Relaxed structures: Fd-3m LaPt2(110) on Fm-3m K2Se(110)

1 cell of LaPt2(110) on 1 of K2Se(110), with [1-10] along [1-10]; the film is strained by −2.1% and −2.1% in the plane and +2.6% along its normal. The learned potential PET-MAD placed the film on the substrate, for up to three pairs of terminations. DFT then relaxed up to 6 Å on each side of the interface, with the rest of the substrate held and the rest of the film rigid, and the same atoms of each slab alone.

The interface (14 K, 10 La, 20 Pt and 7 Se atoms), relaxed in r2SCAN+rVV10:
51
Lattice="5.3996 0 0 0 7.6361 0 0 0 44.8" pbc="T T F"
K 2.695 1.771 6.777
K 2.695 5.866 6.774
Se 5.392 7.634 6.915
Se 2.693 3.818 9.372
K 5.395 1.921 9.487
K 5.396 5.715 9.491
Se 0 0 12.138
K 2.7 1.909 12.138
K 2.7 5.727 12.138
K 0 1.909 14.838
Se 2.7 3.818 14.838
K 0 5.727 14.838
Se 0 0 17.538
K 2.7 1.909 17.538
K 2.7 5.727 17.538
K 0.016 5.663 20.148
Se 2.714 3.816 20.174
K 0.014 1.962 20.257
K 2.732 6.204 22.35
Se 0.034 0.106 22.904
K 2.733 2.272 23.341
La 0.043 5.514 25.162
Pt 0.044 0.847 25.317
Pt 2.744 4.903 25.335
La 2.744 0.01 26.574
Pt 1.399 2.896 26.628
Pt 4.089 2.894 26.628
Pt 0.047 1.037 28.015
Pt 2.747 4.88 28.011
La 0.047 4.131 29.091
La 2.748 2.054 29.394
Pt 1.404 6.833 29.427
Pt 4.091 6.833 29.426
Pt 0.048 1.094 30.778
Pt 2.748 4.919 30.775
La 2.747 0.166 32.19
Pt 1.403 3.004 32.186
Pt 4.098 3.009 32.188
La 0.052 5.844 32.188
Pt 0.051 1.079 33.591
Pt 2.751 4.934 33.595
La 2.757 1.954 34.95
La 0.054 4.057 34.95
Pt 1.405 6.832 35.06
Pt 4.106 6.821 35.06
Pt 0.051 0.784 36.781
Pt 2.748 5.239 36.784
Pt 1.408 3.003 37.443
Pt 4.106 3.015 37.443
La 2.753 0.385 38.037
La 0.049 5.649 38.025

The slab of Fm-3m K2Se(110) alone (14 K and 7 Se atoms), relaxed in r2SCAN+rVV10:
21
Lattice="5.3996 0 0 0 7.6361 0 0 0 30.24" pbc="T T F"
K 2.695 1.771 7.065
K 2.695 5.866 7.061
Se 5.392 7.634 7.202
Se 2.693 3.818 9.659
K 5.395 1.921 9.774
K 5.396 5.715 9.778
Se 0 0 12.425
K 2.7 1.909 12.425
K 2.7 5.727 12.425
K 0 1.909 15.125
Se 2.7 3.818 15.125
K 0 5.727 15.125
Se 0 0 17.825
K 2.7 1.909 17.825
K 2.7 5.727 17.825
K 0.002 1.92 20.473
K 5.397 5.709 20.471
Se 2.699 3.815 20.591
Se 0.002 7.627 23.053
K 2.704 1.757 23.174
K 2.703 5.86 23.179

The strained slab of Fd-3m LaPt2(110) alone (10 La and 20 Pt atoms), relaxed in r2SCAN+rVV10:
30
Lattice="5.3996 0 0 0 7.6361 0 0 0 26.88" pbc="T T F"
La 2.76 0.695 6.787
Pt 0.06 1.137 7.31
Pt 2.76 5.467 7.498
La 0.06 6.064 8.413
Pt 1.416 3.107 8.609
Pt 4.103 3.107 8.609
Pt 0.06 1.148 10.006
Pt 2.76 4.915 10.084
La 2.76 1.851 11.053
La 0.06 3.975 11.358
Pt 1.399 6.81 11.426
Pt 4.121 6.81 11.426
Pt 0.059 1.095 12.783
Pt 2.76 4.92 12.779
La 2.758 0.168 14.195
Pt 1.415 3.005 14.191
Pt 4.109 3.01 14.193
La 0.064 5.845 14.193
Pt 0.062 1.08 15.596
Pt 2.762 4.935 15.6
La 2.768 1.955 16.954
La 0.066 4.058 16.955
Pt 1.416 6.833 17.065
Pt 4.118 6.822 17.065
Pt 0.062 0.785 18.786
Pt 2.76 5.24 18.788
Pt 1.419 3.004 19.448
Pt 4.118 3.016 19.448
La 2.765 0.386 20.042
La 0.061 5.651 20.03

The interface (14 K, 10 La, 20 Pt and 7 Se atoms), relaxed in r2SCAN+rVV10:
51
Lattice="5.3996 0 0 0 7.6361 0 0 0 44.8" pbc="T T F"
K 2.695 1.771 6.608
K 2.695 5.866 6.604
Se 5.392 7.634 6.746
Se 2.693 3.818 9.203
K 5.395 1.921 9.318
K 5.396 5.715 9.322
Se 0 0 11.969
K 2.7 1.909 11.969
K 2.7 5.727 11.969
K 0 1.909 14.669
Se 2.7 3.818 14.669
K 0 5.727 14.669
Se 0 0 17.369
K 2.7 1.909 17.369
K 2.7 5.727 17.369
Se 2.711 3.768 20.029
K 0.01 5.641 20.043
K 0.011 1.875 20.077
K 2.723 1.795 22.566
Se 0.02 7.418 22.718
K 2.722 5.248 23.026
Pt 0.035 1.49 24.6
La 0.031 6.247 25.601
La 2.734 0.898 25.938
Pt 1.394 3.612 25.853
Pt 4.074 3.609 25.855
Pt 2.734 5.682 26.975
Pt 0.038 1.769 27.31
La 0.04 4.667 28.606
Pt 1.388 7.449 28.6
Pt 4.092 7.445 28.597
La 2.739 2.704 28.722
Pt 2.739 5.515 29.963
Pt 0.036 1.682 30.062
La 2.736 0.777 31.427
Pt 1.393 3.614 31.422
Pt 4.088 3.62 31.425
La 0.042 6.455 31.425
Pt 0.038 1.712 32.84
Pt 2.737 5.522 32.844
La 2.738 2.654 34.206
La 0.035 4.754 34.298
Pt 1.395 7.439 34.273
Pt 4.082 7.439 34.271
Pt 0.041 1.731 35.558
Pt 2.739 5.91 36.084
Pt 1.404 3.697 36.819
Pt 4.069 3.691 36.818
La 2.73 0.978 37.351
La 0.03 6.178 37.591
Pt 0.033 1.406 38.177

The strained slab of Fd-3m LaPt2(110) alone (10 La and 20 Pt atoms), relaxed in r2SCAN+rVV10:
30
Lattice="5.3996 0 0 0 7.6361 0 0 0 26.88" pbc="T T F"
Pt 0.035 1.378 6.721
La 0.033 6.216 7.328
La 2.735 0.976 7.641
Pt 1.396 3.695 8.014
Pt 4.079 3.684 8.016
Pt 2.743 5.874 8.816
Pt 0.046 1.781 9.364
La 0.047 4.737 10.578
Pt 1.41 7.46 10.59
Pt 4.087 7.455 10.587
La 2.746 2.666 10.663
Pt 2.747 5.499 11.969
Pt 0.044 1.657 12.086
La 2.745 0.766 13.422
Pt 1.401 3.603 13.418
Pt 4.096 3.609 13.42
La 0.05 6.444 13.42
Pt 0.047 1.701 14.835
Pt 2.746 5.511 14.839
La 2.746 2.644 16.201
La 0.044 4.743 16.294
Pt 1.403 7.428 16.268
Pt 4.09 7.428 16.266
Pt 0.05 1.72 17.553
Pt 2.747 5.899 18.079
Pt 1.413 3.686 18.814
Pt 4.077 3.68 18.813
La 2.739 0.967 19.346
La 0.038 6.167 19.586
Pt 0.041 1.395 20.172

The interface (14 K, 10 La, 20 Pt and 7 Se atoms), relaxed in r2SCAN+rVV10:
51
Lattice="5.3996 0 0 0 7.6361 0 0 0 44.8" pbc="T T F"
K 2.695 1.771 6.742
K 2.695 5.866 6.738
Se 5.392 7.634 6.88
Se 2.693 3.818 9.336
K 5.395 1.921 9.452
K 5.396 5.715 9.456
Se 0 0 12.103
K 2.7 1.909 12.103
K 2.7 5.727 12.103
K 0 1.909 14.803
Se 2.7 3.818 14.803
K 0 5.727 14.803
Se 0 0 17.503
K 2.7 1.909 17.503
K 2.7 5.727 17.503
K 5.313 1.918 20.146
Se 2.687 3.819 20.236
K 0.095 5.811 20.189
Se 5.106 0.053 22.849
K 2.108 2.071 23.029
K 4.191 4.702 23.134
La 1.539 6.409 25.461
La 4.406 0.97 25.597
Pt 0.31 3.703 25.89
Pt 2.988 3.709 25.908
Pt 1.668 1.534 26.73
Pt 4.335 5.818 26.817
Pt 0.308 7.532 28.403
Pt 2.994 7.53 28.406
La 4.345 2.689 28.504
La 1.652 4.739 28.47
Pt 1.643 1.816 29.821
Pt 4.359 5.627 29.821
La 4.351 0.88 31.226
Pt 0.303 3.723 31.224
Pt 3.007 3.717 31.221
La 1.656 6.558 31.224
Pt 1.653 1.815 32.639
Pt 4.352 5.625 32.643
Pt 0.304 7.54 33.995
Pt 3.001 7.539 33.996
La 4.349 2.657 34.136
La 1.648 4.783 34.134
Pt 1.653 1.762 35.392
Pt 4.351 5.676 35.381
Pt 0.3 3.725 36.722
Pt 3.002 3.726 36.722
La 4.351 1.126 37.645
La 1.651 6.333 37.634
Pt 1.652 1.646 38.034
Pt 4.354 5.82 38.023

The strained slab of Fd-3m LaPt2(110) alone (10 La and 20 Pt atoms), relaxed in r2SCAN+rVV10:
30
Lattice="5.3996 0 0 0 7.6361 0 0 0 25.92" pbc="T T F"
La 4.359 1.102 6.634
La 1.654 6.366 6.65
Pt 0.311 3.724 7.224
Pt 3.012 3.723 7.224
Pt 1.664 1.5 7.883
Pt 4.36 5.95 7.88
Pt 0.315 7.537 9.601
Pt 3.012 7.542 9.6
La 4.36 2.666 9.723
La 1.66 4.77 9.726
Pt 1.661 1.786 11.077
Pt 4.362 5.654 11.073
La 4.358 0.88 12.478
Pt 0.31 3.723 12.476
Pt 3.014 3.717 12.473
La 1.663 6.558 12.476
Pt 1.66 1.815 13.891
Pt 4.359 5.625 13.895
Pt 0.311 7.54 15.247
Pt 3.008 7.539 15.248
La 4.356 2.657 15.388
La 1.655 4.783 15.386
Pt 1.66 1.762 16.643
Pt 4.358 5.676 16.633
Pt 0.307 3.725 17.974
Pt 3.009 3.726 17.974
La 4.358 1.126 18.897
La 1.658 6.333 18.886
Pt 1.659 1.646 19.286
Pt 4.361 5.82 19.275
